Relaxed surfaces of HfVBr6 (R3)

Miller indices refer to the conventional cell with roughly a = 6.7 Å, c = 19.2 Å. A slab's termination, or an adsorbate's site, needn't be the most stable one. Unless it was free, the lattice is the bulk crystal's, which may come from another functional.

A (0001) slab (12 Br, 2 Hf and 2 V atoms, net moment 6 μB), relaxed in r2SCAN+U with the first 6 atoms held:
16
Lattice="6.644 0 0 -3.322 5.7539 0 0 0 24.5262" pbc="T T F"
Br 4.308 0.022 10.532
Br 1.187 2.012 10.532
Br 4.471 3.72 10.532
Br 2.133 0.089 13.994
Br 5.5 1.803 13.994
Br 2.332 3.862 13.994
Br 2.332 0.026 7.5
Br 5.455 2.007 7.5
Br 2.178 3.721 7.5
Hf 3.322 1.918 9.017
V 0 3.836 9.013
Hf 0 0 15.511
V 3.322 1.918 15.507
Br 4.509 0.094 17.026
Br 1.149 1.802 17.026
Br 4.308 3.858 17.026
